Relaxed structures: Al0.125Ga0.875As/In0.1875Al0.8125P on GaAs(001)

Each layer is strained to the substrate's lattice, and an alloy is one quasirandom cell.

A superlattice of the two layers (Al24As24Ga20In4P24), relaxed in r2SCAN:
96
Lattice="7.9917 0 0 0 7.9917 0 0 0 33.2144" pbc="T T T"
Ga 0.001 3.997 0.678
Ga 3.996 3.997 0.696
Al -0.001 7.989 0.658
Ga 3.995 7.99 0.664
As 1.994 0 2.081
As 5.998 0.001 2.081
As 1.994 3.995 2.101
As 5.999 3.993 2.101
Ga 1.997 1.993 3.51
Al 5.995 1.991 3.506
Ga 1.997 5.998 3.507
Ga 5.996 5.997 3.504
As 3.998 1.998 4.92
As 7.99 1.995 4.922
As 0 5.996 4.923
As 3.996 5.994 4.92
Ga 0.002 0 6.339
Ga 3.994 0 6.338
Ga 0.002 3.996 6.338
Ga 3.994 3.996 6.337
As 5.995 0 7.751
As 1.999 3.997 7.754
As 5.993 3.996 7.753
As 1.997 7.99 7.752
Ga 1.997 1.997 9.168
Ga 5.995 1.997 9.167
Ga 1.997 5.994 9.167
Ga 5.995 5.994 9.167
As 0 1.993 10.589
As 3.996 1.99 10.579
As 0.001 5.998 10.587
As 3.995 6.001 10.578
Ga -0.001 3.997 11.997
Ga 3.996 3.997 11.976
Ga 3.995 7.99 12.011
Al 7.99 7.99 12.011
As 1.994 0 13.431
As 5.996 0.002 13.433
As 2.013 3.996 13.397
As 5.978 3.991 13.398
Ga 2.014 2.014 14.834
Al 5.976 2.012 14.836
Ga 2.015 5.978 14.832
Ga 5.977 5.977 14.829
As 7.988 2.1 16.213
As 0 5.895 16.214
As 3.998 1.999 16.278
As 3.996 5.994 16.277
In 0.001 0.001 17.736
Al 3.994 0.001 17.701
Al 0.002 3.996 17.737
Al 3.994 3.996 17.697
P 5.969 3.997 19.049
P 2.119 0.001 19.135
P 5.872 0.001 19.133
P 2.023 3.998 19.051
Al 2.051 2.013 20.405
Al 5.94 2.013 20.405
Al 2.051 5.981 20.406
Al 5.94 5.98 20.405
P 0 1.999 21.601
P -0.001 5.995 21.601
P 3.996 2.01 21.813
P 3.996 5.983 21.813
In 0 0.001 23.142
In 0 3.996 23.142
Al 3.996 3.997 23.147
Al 3.996 0.001 23.153
P 2.096 0 24.586
P 5.895 0.001 24.587
P 2.108 3.996 24.565
P 5.883 3.996 24.565
Al 2.048 2.012 25.882
Al 5.944 2.012 25.882
Al 2.048 5.981 25.882
Al 5.944 5.981 25.882
P 0 2.094 27.111
P 0 5.898 27.111
P 3.996 1.997 27.271
P 3.996 5.995 27.271
Al 0 3.996 28.535
In 0 0 28.55
Al 3.996 0 28.595
Al 3.996 3.996 28.587
P 1.988 3.995 29.893
P 6.004 3.996 29.894
P 2.087 0 29.992
P 5.905 0 29.992
Al 2.006 2.02 31.253
Al 5.986 2.02 31.253
Al 2.006 5.972 31.251
Al 5.987 5.972 31.253
P 0 2.001 32.556
P 3.996 2.019 32.576
P 0.001 5.989 32.554
P 3.995 5.972 32.575
